Relaxed surfaces of NaVLi2Si4O12 (P21)

Miller indices refer to the conventional cell with roughly a = 5.2 Å, b = 9.0 Å, c = 10.0 Å, beta = 108.8°. A slab's termination, or an adsorbate's site, needn't be the most stable one. Unless it was free, the lattice is the bulk crystal's, which may come from another functional.

A (101) slab (20 Li, 10 Na, 120 O, 40 Si and 10 V atoms), relaxed in r2SCAN with the first 44 atoms held:
200
Lattice="8.9846 0 0 0 12.6995 0 0 0 35.489" pbc="T T F"
Si 2.975 6.867 15.681
Si 6.016 6.94 15.692
Si 1.524 1.072 15.898
Si 7.467 1.145 15.909
O 2.351 5.466 16.243
O 6.628 5.56 16.322
O 0.009 1.491 16.382
O 8.775 8.243 16.622
O 6.045 8.17 16.686
O 2.987 10.925 16.738
Na 4.522 4.084 16.754
O 2.936 8.019 16.792
Li 1.53 9.478 16.771
Li 4.561 9.483 16.783
V 7.741 9.514 16.785
O 6.012 10.827 16.859
O 8.749 10.821 16.991
O 0.003 4.771 17.114
O 2.282 0.748 17.31
O 6.697 0.707 17.267
Si 7.49 5.148 17.647
Si 1.51 5.18 17.631
Si 2.998 12.086 17.842
Si 6.002 12.054 17.858
O 2.205 3.827 18.222
O 6.774 3.786 18.179
O 4.496 12.462 18.375
O 4.257 6.413 18.498
O 1.52 6.407 18.629
Na 0.029 0.451 18.735
V 3.249 7.719 18.704
Li 0.069 7.751 18.706
Li 6.023 7.756 18.718
O 7.429 9.215 18.697
O 7.479 6.309 18.751
O 1.553 9.064 18.803
O 4.283 8.991 18.867
O 4.501 3.043 19.107
O 2.136 11.674 19.167
O 6.843 11.768 19.246
Si 2.975 3.389 19.58
Si 6.016 3.462 19.591
Si 1.524 10.294 19.797
Si 7.467 10.367 19.808
O 4.475 1.099 7.387
O 8.633 3.248 8.168
O 2.298 12.373 8.412
O 6.718 0.008 8.516
Si 3.302 0.913 8.504
Si 5.629 1.193 8.597
Li 1.514 4.092 8.582
Li 4.698 4.133 8.872
O 2.567 2.279 8.983
O 6.095 2.637 8.991
O 3.055 5.053 8.968
O 6.296 5.245 8.965
V 7.793 4.181 9.206
Na 4.511 8.855 9.159
O 2.402 7.723 9.318
O 6.778 7.882 9.439
O 8.977 11.724 9.401
Na 0.122 7.846 9.454
O 8.896 5.355 9.554
O 4.42 0.716 9.752
Si 1.501 12.058 9.823
Si 7.482 12.126 9.835
Si 3.017 6.376 9.85
Si 6.171 6.553 9.986
O 4.582 6.724 10.376
O 6.747 10.79 10.358
O 2.164 10.742 10.474
O 1.645 0.643 10.811
V 2.82 2.31 10.852
O 7.475 0.601 10.96
Li 6.146 2.21 11.03
O 4.169 3.174 10.992
O 7.619 3.538 10.998
O 1.492 3.432 11.144
Li 8.914 1.978 11.158
O 4.506 9.969 11.308
O 2.342 5.987 11.385
O 6.774 6.037 11.469
Si 2.99 10.317 11.794
Si 6.018 10.424 11.762
Si 1.567 4.805 12.092
Si 7.526 4.765 12.077
O 2.4 8.933 12.39
O 6.628 9.085 12.446
O 0.053 5.107 12.602
O 2.949 1.77 12.749
Na 4.425 7.324 12.659
O 6.039 11.685 12.748
O 8.777 11.704 12.71
Li 1.551 0.199 12.912
V 7.726 0.245 12.893
O 5.983 1.661 12.925
O 2.98 11.502 12.887
Li 4.586 0.251 13.035
O 8.737 1.573 13.078
O 0.007 8.272 13.265
O 6.744 4.213 13.395
O 2.317 4.276 13.441
Si 1.511 8.648 13.732
Si 7.49 8.627 13.742
Si 3.004 2.883 13.93
Si 6.021 2.862 13.957
O 2.191 7.285 14.333
O 6.776 7.263 14.284
O 4.502 3.248 14.46
O 4.297 9.918 14.636
O 1.564 9.89 14.732
V 3.255 11.184 14.811
Li 6.02 11.193 14.839
O 7.409 12.695 14.792
Na 0.023 3.992 14.865
O 7.472 9.787 14.867
Li 0.083 11.187 14.852
O 1.537 12.547 14.898
O 4.261 12.497 14.969
O 2.144 2.441 15.241
O 4.5 6.504 15.22
O 6.844 2.544 15.343
O 2.351 1.991 20.146
O 6.636 2.093 20.248
O 0.008 10.73 20.269
O 8.754 4.737 20.52
Na 4.516 0.542 20.624
O 6.029 4.687 20.591
Li 1.528 6.041 20.65
Li 4.575 6.046 20.637
O 2.98 7.447 20.622
O 2.916 4.539 20.697
V 7.748 6.05 20.678
O 6.057 7.344 20.757
O 8.789 7.315 20.853
O 0.01 1.286 21.029
O 6.683 9.949 21.156
O 2.283 9.971 21.205
Si 1.528 1.672 21.532
Si 7.496 1.651 21.559
Si 2.998 8.607 21.747
Si 6.003 8.586 21.757
O 6.809 0.258 22.048
O 2.251 0.322 22.094
O 4.499 8.962 22.224
O 4.244 2.961 22.411
Li 0.094 4.284 22.454
O 1.491 2.873 22.564
V 3.234 4.29 22.596
Li 6.044 4.336 22.577
O 7.472 5.732 22.602
O 7.441 2.764 22.74
O 1.547 5.549 22.741
O 4.285 5.529 22.779
Na 8.917 9.91 22.83
O 4.546 12.127 22.887
O 2.136 8.149 23.043
O 6.892 8.301 23.099
Si 6.059 12.429 23.397
Si 3.034 12.469 23.412
Si 1.525 6.81 23.727
Si 7.482 6.917 23.695
O 2.281 11.196 24.02
O 6.834 11.247 24.104
O 0.013 7.265 24.181
O 5.985 1.102 24.345
Li 4.422 2.556 24.331
O 3.127 0.997 24.491
O 8.661 1.36 24.497
Li 1.654 2.324 24.459
O 2.983 3.934 24.529
V 7.312 2.224 24.637
O 6.137 3.891 24.678
O 6.656 6.492 25.015
O 2.254 6.444 25.131
O 0.089 10.51 25.113
Si 1.679 10.681 25.503
Si 7.509 10.858 25.639
O 8.913 3.819 25.737
Si 2.99 5.108 25.654
Si 5.994 5.175 25.666
O 4.404 11.878 25.935
O 2.285 9.352 26.05
Na 4.614 9.388 26.035
O 4.485 5.51 26.088
O 6.895 9.51 26.171
V 3.301 0.354 26.283
Na 0.019 8.379 26.33
O 1.603 1.897 26.498
O 7.06 2.256 26.506
O 1.804 11.989 26.524
O 7.548 12.181 26.52
Li 0.205 0.401 26.617
Li 6.006 0.442 26.907
Si 1.137 3.342 26.892
Si 7.795 3.621 26.985
O 2.226 4.527 26.973
O 6.79 4.861 27.077
O 4.141 1.286 27.321
O 8.967 3.435 28.102

A (12-1) slab (16 Li, 8 Na, 96 O, 32 Si and 8 V atoms), relaxed in r2SCAN with the first 65 atoms held:
160
Lattice="9.6854 0 0 2.1531 13.6112 0 0 0 29.1723" pbc="T T F"
V 6.756 1.601 11.883
O 1.176 6.509 11.875
O 7.696 0.237 12.026
O 5.284 13.563 12.094
Li 7.269 4.659 12.283
Na 3.509 6.996 12.338
Si 9.695 2.612 12.407
O 6.951 9.52 12.445
O 8.117 2.84 12.556
O 0.843 3.99 12.593
O 1.979 10.74 12.646
Si 5.373 9.696 12.652
Li 7.812 7.558 12.885
O 4.037 4.52 12.967
Si 10.202 5.531 13.022
O 7.474 12.248 12.957
O 4.995 11.206 13.148
Si 5.943 12.552 13.211
O 5.87 1.614 13.271
O 8.67 5.821 13.29
O 0.596 1.606 13.555
V 8.312 10.346 13.588
O 4.787 8.687 13.797
O 9.198 8.968 13.753
Li 8.876 13.397 13.98
Si 11.285 11.328 14.116
O 6.438 4.588 14.159
O 2.422 12.736 14.206
O 1.464 5.767 14.349
O 9.707 11.545 14.292
Si 4.86 4.791 14.352
Li 7.256 2.656 14.558
Si 9.643 0.644 14.727
O 4.48 6.324 14.746
O 6.955 7.329 14.659
O 5.616 13.175 14.684
Si 5.425 7.649 14.902
O 8.113 0.926 15.013
Na 1.873 3.27 15.045
O 7.372 10.38 14.959
O 2.252 10.349 15.25
V 7.833 5.441 15.257
O 8.773 4.077 15.401
O 4.207 3.792 15.469
Li 8.345 8.5 15.658
Na 4.586 10.836 15.713
Si 1.086 6.452 15.782
O 8.028 13.36 15.82
O 9.194 6.68 15.931
O 0.903 0.969 16.021
O 1.92 7.83 15.968
Si 6.45 13.537 16.027
O 6.398 2.477 16.332
O 5.114 8.361 16.342
Li 8.888 11.398 16.259
Si 1.593 9.371 16.396
O 3.919 1.435 16.522
Si 4.866 2.781 16.585
O 6.947 5.454 16.646
O 9.747 9.662 16.665
O 1.673 5.447 16.929
V 7.236 0.575 16.962
O 10.275 12.808 17.128
O 5.863 12.528 17.171
Li 7.8 3.626 17.355
O 6.957 10.54 7.273
O 4.902 12.292 7.624
O 10.074 11.859 7.668
O 3.514 5.545 7.869
Na 2.402 7.49 7.86
O 7.379 13.373 7.867
Li 7.6 8.857 8.108
Si 5.613 10.9 8.117
V 8.405 11.553 8.242
O 9.796 2.823 8.516
O 4.608 9.725 8.557
Si 5.966 13.139 8.58
Na 1.42 4.586 8.683
O 8.693 10.14 9.006
O 9.339 0.175 9.118
Li 6.305 0.834 9.141
O 5.997 5.716 9.139
Si 4.353 5.813 9.154
O 10.513 6.813 9.181
Si 10.629 12.456 9.151
O 6.36 11.68 9.425
O 3.127 0.615 9.538
Si 9.186 1.83 9.535
O 6.549 8.343 9.567
O 9.064 12.631 9.633
Li 6.98 3.8 9.706
O 4.029 7.398 9.662
Si 4.992 8.676 9.792
O 7.591 1.991 9.878
O 11.335 11.377 10.139
O 3.8 4.944 10.445
V 7.182 6.492 10.388
O 8.118 5.145 10.499
Si 10.241 7.402 10.609
O 5.345 0.792 10.814
Li 7.952 9.452 10.784
O 8.634 7.666 10.885
O 11.014 8.854 10.853
Si 3.763 1.006 11.012
O 0.325 1.838 11.012
O 4.64 9.353 11.235
O 5.87 3.475 11.273
Si 10.743 10.366 11.333
O 3.38 2.516 11.396
Li 8.5 12.473 11.425
Si 4.338 3.843 11.507
O 9.21 10.687 11.66
Na 2.84 13.183 11.714
O 6.273 6.535 11.755
Si 0.398 1.572 17.432
O 8.52 1.856 17.509
O 1.192 2.98 17.496
O 7.554 8.39 17.517
Si 5.965 8.58 17.73
O 2.477 9.624 17.753
Li 8.725 6.812 17.918
O 7.917 11.066 17.858
O 4.473 3.556 17.967
Si 1.236 4.448 18.12
O 5.541 10.095 18.177
O 6.257 0.617 18.268
Si 6.42 11.516 18.362
O 0.705 0.511 18.614
V 8.678 9.552 18.625
O 9.634 5.215 18.84
O 5.497 7.388 18.774
Na 3.205 7.165 18.89
O 9.817 8.106 19.034
Si 11.393 13.049 19.061
O 6.641 4.592 19.151
Si 1.922 10.27 19.152
O 10.038 10.661 19.212
O 2.62 11.729 19.274
Si 5.121 3.81 19.442
O 2.032 4.355 19.548
Na 3.936 0.785 19.718
Si 6.019 6.102 19.68
O 6.562 12.245 19.737
Li 8.619 12.318 19.688
O 7.737 9.46 19.918
O 4.595 5.323 20.008
O 10.221 13.413 19.997
Li 7.031 1.521 20.158
O 8.305 2.913 20.191
O 5.232 2.506 20.279
Si 0.888 5.292 20.316
O 2.193 9.153 20.287
O 1.65 6.688 20.515
Si 10.558 8.153 20.557
O 7.205 6.446 20.667
V 7.929 4.348 20.905
O 9.616 4.891 21.497
Li 7.894 8.034 21.487
O 9.622 8.405 21.751
O 7.041 4.013 22.164

A (111) slab (12 Li, 6 Na, 72 O, 24 Si and 6 V atoms), relaxed in r2SCAN with the first 45 atoms held:
120
Lattice="10.3932 0 0 4.2491 11.9675 0 0 0 25.4731" pbc="T T F"
O 2.905 2.413 10.853
O 8.082 2.517 10.91
Si 3.882 9.598 10.987
Si 9.098 9.613 11.011
O 10.467 8.727 11.118
O 7.824 8.62 11.213
O 5.262 8.741 11.16
O 13.056 8.545 11.254
Li 4.052 0.696 11.409
Li 9.241 0.681 11.411
O 5.763 1.636 11.949
O 0.604 1.592 11.96
O 14.21 10.845 11.99
O 9.063 10.857 12.019
O 5.905 4.295 12.22
O 11.017 4.263 12.205
Si 6.531 8.735 12.207
Si 11.712 8.719 12.192
Na 8.436 4.863 12.616
Na 3.885 6.644 12.586
Li 5.715 11.724 12.629
Li 10.924 11.727 12.604
Si 10.981 2.83 12.978
Si 5.765 2.858 12.984
O 6.362 7.331 13.029
O 11.639 7.309 13.011
O 6.595 10.018 13.131
O 11.757 10.005 13.112
O 3.141 0.587 13.277
O 8.36 0.554 13.284
O 4.444 2.863 13.923
O 9.601 2.883 13.85
V 13.663 10.721 13.868
V 8.473 10.778 13.897
O 7.023 2.779 14.025
O 1.809 2.796 14.063
O 3.781 9.153 14.081
Si 3.168 1.88 14.189
Si 8.374 1.855 14.185
O 9.003 9.241 14.158
O 4.527 11.623 14.43
O 9.705 11.727 14.486
Si 11.649 6.841 14.563
Si 6.472 6.855 14.587
O 7.841 5.969 14.694
O 5.186 11.427 7.656
O 10.395 11.43 7.703
O 7.779 11.541 7.665
O 12.963 11.563 7.687
Li 1.767 3.59 7.982
Li 6.907 3.594 7.98
Si 2.206 0.204 8.307
O 2.098 1.81 8.318
Si 7.405 0.216 8.361
O 7.286 1.827 8.363
O 8.462 4.365 8.405
O 3.295 4.377 8.472
O 3.163 7.145 8.588
Si 9.076 11.531 8.647
Si 14.281 11.517 8.635
O 8.734 7.105 8.663
Na 11.248 7.689 8.944
Li 9.204 2.737 9.042
Li 4.001 2.742 9.079
Na 6.748 8.074 9.099
Si 8.48 5.691 9.29
Si 3.209 5.752 9.284
O 4.868 0.908 9.53
O 10.068 0.895 9.527
O 3.829 10.146 9.479
O 8.989 10.156 9.494
O 5.806 3.404 9.748
O 11.033 3.358 9.729
O 2.142 0.056 9.978
O 7.351 0.106 10.039
O 7.024 5.721 10.207
V 1.521 1.788 10.274
V 6.722 1.841 10.299
O 12.192 5.697 10.252
O 9.557 5.43 10.546
O 4.405 5.609 10.507
Si 5.782 4.791 10.645
Si 10.997 4.73 10.659
O 2.662 6.044 14.702
O 10.401 5.842 14.795
O 5.184 5.907 14.776
Li 5.735 9.806 14.921
Li 10.911 9.78 14.93
O 7.379 10.845 15.532
O 12.592 10.811 15.52
O 6.51 8.1 15.623
O 11.658 8.086 15.61
O 3.135 1.518 15.786
O 8.422 1.489 15.771
Si 9.075 5.738 15.818
Si 3.874 5.777 15.821
Li 13.497 8.77 16.024
Li 8.345 8.765 16.055
Si 3.117 0.119 16.547
Si 8.344 0.09 16.533
O 3.786 4.402 16.535
O 8.914 4.364 16.524
Na 1.484 4.022 16.631
O 4.665 9.767 16.617
O 9.155 7.133 16.713
O 3.96 7.174 16.718
O 9.865 9.779 16.68
Na 6.585 4.083 16.774
Si 9.933 11.206 17.212
V 5.657 7.64 17.319
V 10.872 7.559 17.307
Si 4.748 11.138 17.28
O 1.806 0.023 17.528
O 7.004 0.067 17.471
O 11.551 6.102 17.513
O 9.587 0.008 17.605
O 4.395 0.081 17.575
O 6.338 6.193 17.574
O 11.203 8.469 18.588
O 5.949 8.587 18.591

A (13-1) slab (20 Li, 10 Na, 120 O, 40 Si and 10 V atoms), relaxed in r2SCAN with the first 68 atoms held:
200
Lattice="9.6854 0 0 3.2297 17.7747 0 0 0 27.5027" pbc="T T F"
O 6.478 0.783 11.458
O 2.386 2.457 11.533
O 3.131 6.758 11.5
O 4.037 11.409 11.49
O 4.787 15.658 11.514
O 7.036 3.857 11.597
O 8.67 12.748 11.561
O 5.87 8.613 12.34
O 7.372 17.54 12.333
O 4.798 2.855 12.613
O 9.512 4.091 12.578
O 5.321 5.631 12.598
O 10.282 8.66 12.62
O 6.438 11.702 12.648
O 11.15 12.895 12.61
O 6.955 14.488 12.618
O 11.938 17.565 12.625
Si 3.22 3.067 12.782
Si 3.789 5.977 12.789
Si 4.86 11.937 12.798
Si 5.425 14.848 12.796
O 4.48 13.518 12.894
Na 1.356 0.357 12.987
O 2.842 4.643 12.982
Li 5.659 1.012 13.417
Li 6.723 6.952 13.384
Li 7.256 9.881 13.406
Li 8.345 15.827 13.376
V 6.159 3.883 13.578
V 7.833 12.747 13.564
O 9.955 6.347 13.731
Na 11.559 10.576 13.767
O 11.605 15.229 13.808
Si 9.132 4.947 13.91
Si 10.772 13.84 13.887
Si 11.279 16.823 13.936
O 7.045 2.561 14.001
O 7.554 5.194 14.042
Si 9.643 7.937 13.954
O 8.773 11.436 13.964
O 9.194 14.092 13.99
O 2.634 2.294 14.098
O 3.463 6.868 14.117
O 4.207 11.169 14.085
O 5.114 15.82 14.074
O 9.747 17.159 14.145
O 8.113 8.268 14.181
O 5.219 4.176 14.917
O 6.947 13.024 14.924
O 4.802 1.124 15.202
O 9.785 4.201 15.209
O 5.874 7.266 15.197
O 10.588 8.502 15.162
O 6.398 10.042 15.182
O 11.358 13.071 15.205
O 7.514 16.113 15.232
O 12.226 17.306 15.194
Si 3.272 1.485 15.38
Si 4.297 7.478 15.367
Si 4.866 10.388 15.373
Si 5.937 16.348 15.383
O 2.327 0.154 15.478
Na 2.433 4.768 15.571
O 3.919 9.054 15.566
Li 6.192 2.463 15.96
Li 6.735 5.423 16.001
Li 7.8 11.364 15.968
Li 8.333 14.292 15.99
O 6.37 11.67 7.35
O 6.818 14.726 7.34
O 4.715 2.77 7.361
O 2.704 4.617 7.391
O 5.189 5.743 7.388
O 4.354 13.515 7.371
O 8.056 0.117 7.541
O 7.999 4.123 7.508
O 9.689 8.974 7.49
O 9.644 12.998 7.519
Na 10.694 10.849 7.567
Na 9.062 1.995 7.72
Si 3.416 3.326 8.131
V 6.203 3.979 8.135
Si 3.79 5.623 8.138
Si 5.066 12.228 8.12
Si 5.441 14.539 8.089
V 7.83 12.835 8.155
Li 5.446 1.185 8.448
Li 6.278 7.009 8.444
Li 7.912 15.901 8.423
O 9.323 6.4 8.465
Li 7.061 10.048 8.457
O 10.932 15.304 8.487
Si 9.154 8.071 8.638
Si 10.751 16.972 8.674
O 2.311 2.351 8.815
Si 8.465 5.087 8.776
O 3.97 11.261 8.806
Si 10.087 13.974 8.775
O 3.126 6.892 8.875
O 4.727 15.765 8.878
O 7.573 8.305 8.983
O 9.172 17.209 9.029
O 6.515 2.734 9.131
O 8.167 11.594 9.133
O 6.92 5.36 9.227
O 5.878 13.273 9.203
O 8.541 14.246 9.221
O 4.189 4.356 9.251
O 9.195 4.257 9.991
O 10.836 13.175 10.01
O 4.284 1.239 10.052
O 5.355 7.36 10.094
O 10.021 8.34 10.067
O 5.92 10.125 10.055
O 6.974 16.25 10.071
O 11.603 17.224 10.113
Si 2.737 1.559 10.213
Si 3.771 7.57 10.232
Si 4.369 10.451 10.217
Si 5.395 16.439 10.212
O 1.77 0.237 10.349
O 3.396 9.144 10.285
Li 5.706 2.5 10.947
Li 6.334 5.565 11.027
V 6.789 8.341 11.005
Li 7.319 11.342 10.958
Li 7.945 14.439 11.018
V 8.36 17.254 11.02
O 8.86 1.92 11.119
O 10.513 10.798 11.147
Na 12.127 15.051 11.128
Si 8.066 0.511 11.301
Na 10.428 6.237 11.262
Si 9.714 9.373 11.275
Si 10.205 12.391 11.336
Si 8.576 3.519 11.353
O 7.695 7.012 11.429
O 8.136 9.666 11.41
O 9.25 15.932 11.472
V 7.188 8.435 16.121
V 8.762 17.42 16.108
O 9.404 1.83 16.244
Na 3.712 13.787 16.208
O 8.571 9.713 16.398
O 11.053 10.779 16.361
Si 8.653 0.439 16.496
O 7.008 0.569 16.505
Si 9.076 3.391 16.465
Si 10.156 9.423 16.461
O 4.546 11.455 16.544
Si 10.678 12.362 16.545
O 2.947 2.522 16.551
O 7.572 3.819 16.571
O 3.767 6.589 16.614
O 5.311 15.547 16.639
O 9.143 12.647 16.67
O 8.366 7.215 16.85
O 6.254 8.686 17.387
O 7.91 17.492 17.422
O 10.297 15.743 17.485
O 5.227 2.757 17.638
O 11.506 13.18 17.696
O 7.412 14.262 17.651
O 9.958 3.903 17.776
O 10.402 8.629 17.844
O 6.835 11.599 17.772
O 5.878 5.375 17.855
O 12.289 17.512 17.882
Si 3.647 2.951 18.027
Si 4.341 5.893 18.043
Si 5.239 11.826 18.031
Si 5.929 14.76 18.018
O 3.347 4.572 18.112
O 4.924 13.453 18.105
Si 9.145 7.659 18.303
Si 10.719 14.393 18.477
V 6.535 3.577 18.717
Si 9.281 4.957 18.746
Si 11.097 16.716 18.721
O 7.661 2.363 18.756
O 10.042 6.337 18.769
V 8.164 12.576 18.79
Li 7.478 9.94 19.035
O 8.985 11.192 19.139
O 3.047 2.051 19.158
O 4.375 6.961 19.206
O 4.68 10.883 19.155
Li 6.424 6.9 19.277
O 8.054 8.134 19.314
Na 3.57 9.008 19.279
O 9.457 13.91 19.289
O 11.763 15.321 19.321
O 6.013 15.719 19.273
Na 2.22 0.065 19.376
O 7.913 4.899 19.446
O 10.167 17.51 19.663
Li 7.718 14.932 19.879
Li 6.618 1.437 20.09
O 5.756 3.368 20.119
O 7.22 12.951 20.061

A (110) slab (12 Li, 6 Na, 72 O, 24 Si and 6 V atoms), relaxed in r2SCAN with the first 44 atoms held:
120
Lattice="10.0124 0 0 -1.6846 10.2557 0 0 0 27.6617" pbc="T T F"
Li 1.209 4.027 11.587
Li 0.38 9.15 11.579
O 1.716 7.636 11.742
O 2.528 2.465 11.768
Si 4.027 2.727 12.269
Si 8.391 2.768 12.295
Si 3.21 7.878 12.264
Si 7.574 7.879 12.312
O 7.019 6.401 12.733
O 7.888 1.286 12.767
O -0.127 3.078 12.779
O -0.939 8.161 12.802
O 7.32 3.827 12.925
O 6.526 8.998 12.86
Li 0.372 6.491 13.032
Li 1.218 1.376 13.056
O 4.165 4.148 13.063
O 3.336 9.238 13.138
O 4.582 1.581 13.293
O 3.713 6.687 13.264
O 1.618 4.987 13.379
O 0.801 10.142 13.359
Si 4.004 0.109 13.741
Si 8.463 0.094 13.745
Si 3.139 5.223 13.747
Si 7.597 5.234 13.737
O -0.029 0.279 14.141
O 9.116 5.438 14.129
V 0.341 3.71 14.575
V -0.437 8.841 14.581
O 1.576 2.638 14.772
O 0.846 7.804 14.787
Na 6.246 2.412 14.855
O 7.437 0.097 15.019
O 6.581 5.141 15.011
O 9.071 2.981 15.34
O 4.281 0.042 15.364
O 3.39 5.248 15.362
O 8.341 8.101 15.381
Na 3.671 7.909 15.527
Li 0.38 1.279 15.911
Li -0.476 6.412 15.919
O 0.844 4.849 16.101
O 0.031 10.02 16.075
O 3.451 5.224 7.231
O 4.376 0.179 7.25
Li 2.243 3.986 7.687
Li 1.274 9.458 7.734
O 1.699 0.874 8.224
O 0.791 6.086 8.277
O 8.936 4.041 8.475
Si 4.101 5.765 8.518
O 8.082 9.163 8.456
Si 5.011 0.661 8.566
O 4.774 7.261 8.57
O 9.084 1.346 8.709
O 5.71 2.14 8.657
O 8.212 6.487 8.752
Si 0.341 0.341 8.911
Si -0.55 5.478 8.98
O 3.262 3.083 9.108
O 2.371 8.26 9.118
O 5.254 4.79 9.221
O 4.447 9.877 9.227
Si 9.304 2.786 9.424
Si 8.436 7.925 9.442
Si 3.961 8.342 9.441
Si 4.847 3.238 9.457
O 3.796 0.736 9.825
O 0.85 2.978 9.793
O 2.938 5.88 9.815
V 2.303 1.666 9.91
V 1.429 6.824 9.872
O -0.033 8.125 9.857
O 0.878 0.452 10.487
O 0.059 5.573 10.525
O 8.28 2.772 10.683
O 7.409 8.035 10.699
Na 7.701 0.043 10.765
O 5.078 2.963 11.05
O 4.273 8.008 11.026
Na 5.369 5.545 11.456
Si 3.21 0.079 16.642
Si 6.67 5.104 16.643
Si 2.34 5.179 16.632
Si 5.834 10.208 16.664
O 6.256 3.578 16.974
O 5.348 8.718 17.04
O 9.044 0.253 17.115
O 8.203 5.417 17.101
O 2.395 6.682 17.232
O 6.514 1.062 17.27
O 3.307 1.525 17.335
O 5.671 6.189 17.266
Li -0.337 3.77 17.434
Li -1.283 8.891 17.419
O 2.872 4.104 17.698
O 2.019 9.18 17.656
O 0.897 2.364 18.01
O -0.029 7.516 18.046
Si 6.806 2.476 18.097
Si 5.853 7.569 18.177
Si 2.497 2.606 18.31
O 8.394 2.681 18.286
Si 1.588 7.71 18.277
O 7.412 7.842 18.507
V 9.702 1.054 18.692
V 8.885 6.056 18.709
O 0.152 5.072 18.859
O -0.832 10.15 18.909
O 4.913 7.518 19.448
O 6.107 2.629 19.502
O 2.932 2.502 19.812
Na 3.517 5.735 19.769
O 2.053 7.476 19.763
Na 4.585 1.049 19.94
Li 7.798 9.079 19.933
O 8.773 0.715 20
O 7.926 5.603 19.967
Li 7.633 3.648 20.128
